Relaxed structures from a DFT study of CH2NHC adsorbed on Ni(111)

They can include metastable forms and reference structures, such as a clean host or a free molecule. Learned potentials proposed many of the starting structures, and made any amorphous part.

A slab (C2H3NNi64, net moment 37.8 μB), relaxed in rev-vdW-DF2 with the first 32 atoms held:
70
Lattice="9.8909 0 0 -4.9455 8.5658 0 0 0 22.5" pbc="T T F"
Ni 0 0 6
Ni 2.473 0 6
Ni 4.946 0 6
Ni 7.418 0 6
Ni -1.236 2.141 6
Ni 1.236 2.141 6
Ni 3.709 2.141 6
Ni 6.182 2.141 6
Ni -2.473 4.283 6
Ni 0 4.283 6
Ni 2.473 4.283 6
Ni 4.946 4.283 6
Ni -3.709 6.424 6
Ni -1.236 6.424 6
Ni 1.236 6.424 6
Ni 3.709 6.424 6
Ni 0 1.428 8.019
Ni 2.473 1.428 8.019
Ni 4.946 1.428 8.019
Ni 7.418 1.428 8.019
Ni -1.236 3.569 8.019
Ni 1.236 3.569 8.019
Ni 3.709 3.569 8.019
Ni 6.182 3.569 8.019
Ni -2.473 5.71 8.019
Ni 0 5.71 8.019
Ni 2.473 5.71 8.019
Ni 4.946 5.71 8.019
Ni -3.709 7.852 8.019
Ni -1.236 7.852 8.019
Ni 1.236 7.852 8.019
Ni 3.709 7.852 8.019
Ni 1.242 0.712 10.028
Ni 3.722 0.706 10.045
Ni 6.174 0.702 10.043
Ni 8.651 0.714 10.028
Ni 0.002 2.859 10.024
Ni 2.479 2.851 10.034
Ni 4.948 2.851 10.011
Ni 7.425 2.857 10.014
Ni -1.235 5 10.029
Ni 1.24 5.003 10.027
Ni 6.175 4.982 10.049
Ni -2.471 7.128 10.025
Ni 2.477 7.131 10.03
Ni 4.948 7.132 10.032
Ni 3.724 4.985 10.053
Ni 0.004 7.155 10.056
Ni -1.216 2.139 12.023
Ni 1.204 2.138 12.02
Ni 3.639 2.119 12.048
Ni 6.253 2.132 12.024
Ni -2.435 4.298 12.026
Ni 0.004 4.286 12.028
Ni 2.44 4.306 12.022
Ni -1.235 6.427 12.028
Ni 1.236 6.431 12.035
Ni 3.712 6.421 12.036
Ni 6.179 6.42 12.031
Ni -2.508 8.536 12.009
Ni 2.49 8.552 12.02
Ni 4.939 8.558 12.031
Ni 4.947 4.296 12.175
Ni -0.008 8.559 12.222
C 5.027 2.788 13.199
C 4.754 0.548 14.102
N 4.405 1.976 14.097
H 5.741 0.391 14.561
H -0.973 8.556 14.635
H 3.779 2.362 14.812

A slab (C2H3NNi64, net moment 37.9 μB), relaxed in rev-vdW-DF2 with the first 32 atoms held:
70
Lattice="9.8909 0 0 -4.9455 8.5658 0 0 0 22.5" pbc="T T F"
Ni 0 0 6
Ni 2.473 0 6
Ni 4.946 0 6
Ni 7.418 0 6
Ni -1.236 2.141 6
Ni 1.236 2.141 6
Ni 3.709 2.141 6
Ni 6.182 2.141 6
Ni -2.473 4.283 6
Ni 0 4.283 6
Ni 2.473 4.283 6
Ni 4.946 4.283 6
Ni -3.709 6.424 6
Ni -1.236 6.424 6
Ni 1.236 6.424 6
Ni 3.709 6.424 6
Ni 0 1.428 8.019
Ni 2.473 1.428 8.019
Ni 4.946 1.428 8.019
Ni 7.418 1.428 8.019
Ni -1.236 3.569 8.019
Ni 1.236 3.569 8.019
Ni 3.709 3.569 8.019
Ni 6.182 3.569 8.019
Ni -2.473 5.71 8.019
Ni 0 5.71 8.019
Ni 2.473 5.71 8.019
Ni 4.946 5.71 8.019
Ni -3.709 7.852 8.019
Ni -1.236 7.852 8.019
Ni 1.236 7.852 8.019
Ni 3.709 7.852 8.019
Ni 1.242 0.71 10.028
Ni 3.721 0.712 10.022
Ni 6.197 0.713 10.027
Ni 8.656 0.718 10.03
Ni 0.003 2.857 10.031
Ni 2.482 2.857 10.032
Ni 4.955 2.853 10.015
Ni 1.237 4.999 10.034
Ni 3.709 5.002 10.021
Ni 6.19 4.991 10.034
Ni -2.473 7.132 10.034
Ni 0.013 7.135 10.024
Ni 4.95 7.132 10.042
Ni 7.423 2.875 10.053
Ni -1.246 4.992 10.05
Ni 2.497 7.13 10.059
Ni 0.002 0.041 12.021
Ni 2.498 0.03 12.017
Ni 4.96 0.005 12.028
Ni 7.425 0.004 12.035
Ni -1.233 2.147 12.034
Ni 1.24 2.143 12.031
Ni 3.712 2.127 12.02
Ni 6.186 2.134 12.014
Ni 4.909 4.227 12.03
Ni 0.003 4.282 12.032
Ni 2.438 4.267 12.028
Ni -1.188 6.44 12.01
Ni 1.245 6.432 12.031
Ni -3.641 6.479 12.067
Ni -2.453 4.288 12.214
Ni 3.696 6.437 12.174
C 4.958 5.613 13.205
C 7.051 4.738 14.09
N 5.999 5.763 14.076
H 6.678 3.807 14.542
H -1.967 5.125 14.632
H 5.984 6.499 14.79

A slab (C2H3NNi64, net moment 37.9 μB), relaxed in rev-vdW-DF2 with the first 32 atoms held:
70
Lattice="9.8909 0 0 -4.9455 8.5658 0 0 0 22.5" pbc="T T F"
Ni 0 0 6
Ni 2.473 0 6
Ni 4.946 0 6
Ni 7.418 0 6
Ni -1.236 2.141 6
Ni 1.236 2.141 6
Ni 3.709 2.141 6
Ni 6.182 2.141 6
Ni -2.473 4.283 6
Ni 0 4.283 6
Ni 2.473 4.283 6
Ni 4.946 4.283 6
Ni -3.709 6.424 6
Ni -1.236 6.424 6
Ni 1.236 6.424 6
Ni 3.709 6.424 6
Ni 0 1.428 8.019
Ni 2.473 1.428 8.019
Ni 4.946 1.428 8.019
Ni 7.418 1.428 8.019
Ni -1.236 3.569 8.019
Ni 1.236 3.569 8.019
Ni 3.709 3.569 8.019
Ni 6.182 3.569 8.019
Ni -2.473 5.71 8.019
Ni 0 5.71 8.019
Ni 2.473 5.71 8.019
Ni 4.946 5.71 8.019
Ni -3.709 7.852 8.019
Ni -1.236 7.852 8.019
Ni 1.236 7.852 8.019
Ni 3.709 7.852 8.019
Ni 1.236 0.724 10.05
Ni 3.709 0.71 10.031
Ni 6.187 0.711 10.028
Ni 8.659 0.717 10.033
Ni 0.009 2.851 10.034
Ni 4.943 2.851 10.03
Ni 7.425 2.854 10.041
Ni -1.241 4.994 10.022
Ni 1.243 4.989 10.016
Ni 3.717 4.984 10.027
Ni -2.474 7.136 10.034
Ni 0.003 7.129 10.032
Ni 2.48 7.129 10.022
Ni 4.954 7.128 10.024
Ni 2.458 2.841 10.054
Ni 6.201 4.979 10.059
Ni 3.705 2.135 12.034
Ni 6.147 2.119 12.02
Ni 0.03 4.341 12.031
Ni 2.481 4.282 12.014
Ni 4.945 4.274 12.035
Ni 1.25 6.428 12.02
Ni 3.712 6.409 12.028
Ni 6.179 6.413 12.031
Ni -1.24 6.463 12.028
Ni 2.459 8.528 12.017
Ni 4.955 8.516 12.009
Ni -2.47 8.563 12.032
Ni 0 8.562 12.031
Ni 8.64 2.055 12.066
Ni 1.242 2.121 12.213
Ni 7.401 4.288 12.175
C -1.147 3.605 13.206
C 0.655 2.222 14.089
N -0.759 2.624 14.073
H 1.274 3.008 14.547
H 0.751 1.27 14.626
H 8.486 2.267 14.784

A slab (C2H3NNi64, net moment 37.6 μB), relaxed in rev-vdW-DF2 with the first 32 atoms held:
70
Lattice="9.8909 0 0 -4.9455 8.5658 0 0 0 22.5" pbc="T T F"
Ni 0 0 6
Ni 2.473 0 6
Ni 4.946 0 6
Ni 7.418 0 6
Ni -1.236 2.141 6
Ni 1.236 2.141 6
Ni 3.709 2.141 6
Ni 6.182 2.141 6
Ni -2.473 4.283 6
Ni 0 4.283 6
Ni 2.473 4.283 6
Ni 4.946 4.283 6
Ni -3.709 6.424 6
Ni -1.236 6.424 6
Ni 1.236 6.424 6
Ni 3.709 6.424 6
Ni 0 1.428 8.019
Ni 2.473 1.428 8.019
Ni 4.946 1.428 8.019
Ni 7.418 1.428 8.019
Ni -1.236 3.569 8.019
Ni 1.236 3.569 8.019
Ni 3.709 3.569 8.019
Ni 6.182 3.569 8.019
Ni -2.473 5.71 8.019
Ni 0 5.71 8.019
Ni 2.473 5.71 8.019
Ni 4.946 5.71 8.019
Ni -3.709 7.852 8.019
Ni -1.236 7.852 8.019
Ni 1.236 7.852 8.019
Ni 3.709 7.852 8.019
Ni 1.242 0.71 10.028
Ni 3.719 0.71 10.032
Ni 8.662 0.714 10.034
Ni 4.965 2.847 10.049
Ni 0.008 2.86 10.044
Ni 2.487 2.852 10.025
Ni 7.425 2.852 10.01
Ni -1.216 4.984 10.043
Ni 3.71 4.987 10.029
Ni 6.181 4.992 10.013
Ni -2.465 7.125 10.028
Ni 0.009 7.136 10.032
Ni 2.471 7.13 10.027
Ni 4.946 7.129 10.024
Ni 6.191 0.724 10.052
Ni 1.227 4.982 10.055
Ni -1.176 2.084 12.045
Ni 1.289 2.114 12.01
Ni 3.721 2.129 12.031
Ni -2.493 4.338 12.024
Ni 2.477 4.272 12.03
Ni 4.919 4.296 12.025
Ni -3.712 6.431 12.022
Ni -1.225 6.433 12.02
Ni 1.238 6.41 12.033
Ni 3.711 6.416 12.027
Ni -4.917 8.53 12.02
Ni 2.478 8.516 12.022
Ni -2.454 8.552 12.031
Ni 0.01 8.558 12.037
Ni 6.178 2.121 12.173
Ni 0.019 4.267 12.222
C 7.441 2.948 13.197
N -1.435 2.814 14.095
C -0.371 3.827 14.1
H 0.499 3.431 14.641
H -0.73 4.764 14.553
H 8.436 2.075 14.806

A slab (C2H3NNi64, net moment 37.8 μB), relaxed in rev-vdW-DF2 with the first 32 atoms held:
70
Lattice="9.8909 0 0 -4.9455 8.5658 0 0 0 22.5" pbc="T T F"
Ni 0 0 6
Ni 2.473 0 6
Ni 4.946 0 6
Ni 7.418 0 6
Ni -1.236 2.141 6
Ni 1.236 2.141 6
Ni 3.709 2.141 6
Ni 6.182 2.141 6
Ni -2.473 4.283 6
Ni 0 4.283 6
Ni 2.473 4.283 6
Ni 4.946 4.283 6
Ni -3.709 6.424 6
Ni -1.236 6.424 6
Ni 1.236 6.424 6
Ni 3.709 6.424 6
Ni 0 1.428 8.019
Ni 2.473 1.428 8.019
Ni 4.946 1.428 8.019
Ni 7.418 1.428 8.019
Ni -1.236 3.569 8.019
Ni 1.236 3.569 8.019
Ni 3.709 3.569 8.019
Ni 6.182 3.569 8.019
Ni -2.473 5.71 8.019
Ni 0 5.71 8.019
Ni 2.473 5.71 8.019
Ni 4.946 5.71 8.019
Ni -3.709 7.852 8.019
Ni -1.236 7.852 8.019
Ni 1.236 7.852 8.019
Ni 3.709 7.852 8.019
Ni 1.241 0.72 10.027
Ni 6.175 0.699 10.049
Ni 8.656 0.718 10.029
Ni 2.478 2.849 10.03
Ni 4.948 2.849 10.032
Ni 7.421 2.845 10.026
Ni -1.223 4.989 10.046
Ni 1.229 4.985 10.042
Ni 3.707 4.997 10.028
Ni 6.188 4.995 10.028
Ni -2.466 7.134 10.034
Ni 0.003 7.134 10.011
Ni 2.48 7.14 10.013
Ni 4.948 7.142 10.024
Ni 3.724 0.702 10.053
Ni 0.004 2.872 10.056
Ni 0.005 0.003 12.028
Ni 2.441 0.023 12.023
Ni 7.457 0.016 12.026
Ni -1.234 2.144 12.029
Ni 1.237 2.148 12.035
Ni 3.713 2.138 12.036
Ni 6.18 2.137 12.031
Ni 2.491 4.27 12.02
Ni 4.94 4.275 12.031
Ni 7.384 4.253 12.009
Ni -1.303 6.402 12.049
Ni 1.308 6.415 12.022
Ni 3.73 6.421 12.023
Ni 6.151 6.421 12.02
Ni 4.947 0.013 12.175
Ni -0.006 4.277 12.223
C 0.083 7.071 13.2
C -0.174 4.831 14.104
N -0.528 6.258 14.103
H -0.948 4.269 14.643
H 0.818 4.678 14.557
H -1.151 6.64 14.822
